Relaxed structures from a DFT study of Si (Fd-3m); in tension along [100]

They can include metastable forms, forms that only their symmetry keeps from distorting, and reference structures, such as a clean host or a free molecule. Many lattices were held, and may come from another functional.

The crystal (Si), relaxed in r2SCAN with its tensile strain held at 1% and its other strains free:
{"group": "I4_1/amd", "origin": 2, "cell": {"a": 3.837, "c": 5.494}, "sites": [["Si", "4b", 0, 0.25, 0.375]]}

The crystal (Si), relaxed in r2SCAN with its tensile strain held at 2.5% and its other strains free:
{"group": "I4_1/amd", "origin": 2, "cell": {"a": 3.822, "c": 5.576}, "sites": [["Si", "4b", 0, 0.25, 0.375]]}

The crystal (Si), relaxed in r2SCAN with its tensile strain held at 5% and its other strains free:
{"group": "I4_1/amd", "origin": 2, "cell": {"a": 3.8, "c": 5.712}, "sites": [["Si", "4b", 0, 0.25, 0.375]]}

The crystal (Si), relaxed in r2SCAN with its tensile strain held at 7.5% and its other strains free:
{"group": "I4_1/amd", "origin": 2, "cell": {"a": 3.781, "c": 5.848}, "sites": [["Si", "4b", 0, 0.25, 0.375]]}

The crystal (Si), relaxed in r2SCAN with its tensile strain held at 10% and its other strains free:
{"group": "I4_1/amd", "origin": 2, "cell": {"a": 3.765, "c": 5.984}, "sites": [["Si", "4b", 0, 0.25, 0.375]]}

The crystal (Si), relaxed in r2SCAN with its tensile strain held at 12.5% and its other strains free:
{"group": "I4_1/amd", "origin": 2, "cell": {"a": 3.751, "c": 6.12}, "sites": [["Si", "4b", 0, 0.25, 0.375]]}

The crystal (Si), relaxed in r2SCAN with its tensile strain held at 15% and its other strains free:
{"group": "I4_1/amd", "origin": 2, "cell": {"a": 3.74, "c": 6.256}, "sites": [["Si", "4b", 0, 0.25, 0.375]]}

The crystal (Si), relaxed in r2SCAN with its tensile strain held at 17.5% and its other strains free:
{"group": "I4_1/amd", "origin": 2, "cell": {"a": 3.731, "c": 6.392}, "sites": [["Si", "4b", 0, 0.25, 0.375]]}

The crystal (Si), relaxed in r2SCAN with its tensile strain held at 20% and its other strains free:
{"group": "I4_1/amd", "origin": 2, "cell": {"a": 3.723, "c": 6.528}, "sites": [["Si", "4b", 0, 0.25, 0.375]]}

The crystal (Si), relaxed in r2SCAN with its tensile strain held at 22.5% and its other strains free:
{"group": "I4_1/amd", "origin": 2, "cell": {"a": 3.713, "c": 6.664}, "sites": [["Si", "4b", 0, 0.25, 0.375]]}

The crystal (Si), relaxed in r2SCAN with its tensile strain held at 25% and its other strains free:
{"group": "I4_1/amd", "origin": 2, "cell": {"a": 3.702, "c": 6.8}, "sites": [["Si", "4b", 0, 0.25, 0.375]]}

The crystal (Si), relaxed in r2SCAN with its tensile strain held at 30% and its other strains free:
{"group": "I4_1/amd", "origin": 2, "cell": {"a": 3.634, "c": 7.072}, "sites": [["Si", "4b", 0, 0.25, 0.375]]}

The crystal (Si), relaxed in r2SCAN with its tensile strain held at 32.5% and its other strains free:
{"group": "I4_1/amd", "origin": 2, "cell": {"a": 3.564, "c": 7.208}, "sites": [["Si", "4b", 0, 0.25, 0.375]]}

The crystal (Si), relaxed in r2SCAN with its tensile strain held at 27.5% and its other strains free:
{"group": "I4_1/amd", "origin": 2, "cell": {"a": 3.672, "c": 6.936}, "sites": [["Si", "4b", 0, 0.25, 0.375]]}

The crystal (Si), relaxed in PBEsol with its tensile strain held at 1% and its other strains free:
{"group": "I4_1/amd", "origin": 2, "cell": {"a": 3.833, "c": 5.49}, "sites": [["Si", "4b", 0, 0.25, 0.375]]}

The crystal (Si), relaxed in PBEsol with its tensile strain held at 2.5% and its other strains free:
{"group": "I4_1/amd", "origin": 2, "cell": {"a": 3.818, "c": 5.572}, "sites": [["Si", "4b", 0, 0.25, 0.375]]}

The crystal (Si), relaxed in PBEsol with its tensile strain held at 5% and its other strains free:
{"group": "I4_1/amd", "origin": 2, "cell": {"a": 3.794, "c": 5.708}, "sites": [["Si", "4b", 0, 0.25, 0.375]]}

The crystal (Si), relaxed in PBEsol with its tensile strain held at 7.5% and its other strains free:
{"group": "I4_1/amd", "origin": 2, "cell": {"a": 3.773, "c": 5.844}, "sites": [["Si", "4b", 0, 0.25, 0.375]]}

The crystal (Si), relaxed in PBEsol with its tensile strain held at 10% and its other strains free:
{"group": "I4_1/amd", "origin": 2, "cell": {"a": 3.754, "c": 5.979}, "sites": [["Si", "4b", 0, 0.25, 0.375]]}

The crystal (Si), relaxed in PBEsol with its tensile strain held at 12.5% and its other strains free:
{"group": "I4_1/amd", "origin": 2, "cell": {"a": 3.737, "c": 6.115}, "sites": [["Si", "4b", 0, 0.25, 0.375]]}

The crystal (Si), relaxed in PBEsol with its tensile strain held at 15% and its other strains free:
{"group": "I4_1/amd", "origin": 2, "cell": {"a": 3.722, "c": 6.251}, "sites": [["Si", "4b", 0, 0.25, 0.375]]}

The crystal (Si), relaxed in PBEsol with its tensile strain held at 17.5% and its other strains free:
{"group": "I4_1/amd", "origin": 2, "cell": {"a": 3.708, "c": 6.387}, "sites": [["Si", "4b", 0, 0.25, 0.375]]}

The crystal (Si), relaxed in PBEsol with its tensile strain held at 20% and its other strains free:
{"group": "I4_1/amd", "origin": 2, "cell": {"a": 3.694, "c": 6.523}, "sites": [["Si", "4b", 0, 0.25, 0.375]]}

The crystal (Si), relaxed in PBEsol with its tensile strain held at 22.5% and its other strains free:
{"group": "I4_1/amd", "origin": 2, "cell": {"a": 3.671, "c": 6.659}, "sites": [["Si", "4b", 0, 0.25, 0.375]]}

The crystal (Si), relaxed in PBEsol with its tensile strain held at 27.5% and its other strains free:
{"group": "I4_1/amd", "origin": 2, "cell": {"a": 3.572, "c": 6.931}, "sites": [["Si", "4b", 0, 0.25, 0.375]]}

The crystal (Si), relaxed in PBEsol with its tensile strain held at 26.25% and its other strains free:
{"group": "I4_1/amd", "origin": 2, "cell": {"a": 3.604, "c": 6.863}, "sites": [["Si", "4b", 0, 0.25, 0.375]]}

The crystal (Si), relaxed in PBEsol with its tensile strain held at 25% and its other strains free:
{"group": "I4_1/amd", "origin": 2, "cell": {"a": 3.631, "c": 6.795}, "sites": [["Si", "4b", 0, 0.25, 0.375]]}

The crystal (Si), relaxed in RPBE with its tensile strain held at 1% and its other strains free:
{"group": "I4_1/amd", "origin": 2, "cell": {"a": 3.877, "c": 5.553}, "sites": [["Si", "4b", 0, 0.25, 0.375]]}

The crystal (Si), relaxed in RPBE with its tensile strain held at 2.5% and its other strains free:
{"group": "I4_1/amd", "origin": 2, "cell": {"a": 3.863, "c": 5.635}, "sites": [["Si", "4b", 0, 0.25, 0.375]]}

The crystal (Si), relaxed in RPBE with its tensile strain held at 5% and its other strains free:
{"group": "I4_1/amd", "origin": 2, "cell": {"a": 3.842, "c": 5.773}, "sites": [["Si", "4b", 0, 0.25, 0.375]]}

The crystal (Si), relaxed in RPBE with its tensile strain held at 7.5% and its other strains free:
{"group": "I4_1/amd", "origin": 2, "cell": {"a": 3.824, "c": 5.91}, "sites": [["Si", "4b", 0, 0.25, 0.375]]}

The crystal (Si), relaxed in RPBE with its tensile strain held at 10% and its other strains free:
{"group": "I4_1/amd", "origin": 2, "cell": {"a": 3.808, "c": 6.047}, "sites": [["Si", "4b", 0, 0.25, 0.375]]}

The crystal (Si), relaxed in RPBE with its tensile strain held at 12.5% and its other strains free:
{"group": "I4_1/amd", "origin": 2, "cell": {"a": 3.795, "c": 6.185}, "sites": [["Si", "4b", 0, 0.25, 0.375]]}

The crystal (Si), relaxed in RPBE with its tensile strain held at 15% and its other strains free:
{"group": "I4_1/amd", "origin": 2, "cell": {"a": 3.784, "c": 6.322}, "sites": [["Si", "4b", 0, 0.25, 0.375]]}

The crystal (Si), relaxed in RPBE with its tensile strain held at 17.5% and its other strains free:
{"group": "I4_1/amd", "origin": 2, "cell": {"a": 3.775, "c": 6.46}, "sites": [["Si", "4b", 0, 0.25, 0.375]]}

The crystal (Si), relaxed in RPBE with its tensile strain held at 20% and its other strains free:
{"group": "I4_1/amd", "origin": 2, "cell": {"a": 3.766, "c": 6.597}, "sites": [["Si", "4b", 0, 0.25, 0.375]]}

The crystal (Si), relaxed in RPBE with its tensile strain held at 22.5% and its other strains free:
{"group": "I4_1/amd", "origin": 2, "cell": {"a": 3.756, "c": 6.735}, "sites": [["Si", "4b", 0, 0.25, 0.375]]}

The crystal (Si), relaxed in RPBE with its tensile strain held at 25% and its other strains free:
{"group": "I4_1/amd", "origin": 2, "cell": {"a": 3.741, "c": 6.872}, "sites": [["Si", "4b", 0, 0.25, 0.375]]}

The crystal (Si), relaxed in RPBE with its tensile strain held at 30% and its other strains free:
{"group": "I4_1/amd", "origin": 2, "cell": {"a": 3.654, "c": 7.147}, "sites": [["Si", "4b", 0, 0.25, 0.375]]}

The crystal (Si), relaxed in RPBE with its tensile strain held at 27.5% and its other strains free:
{"group": "I4_1/amd", "origin": 2, "cell": {"a": 3.706, "c": 7.009}, "sites": [["Si", "4b", 0, 0.25, 0.375]]}
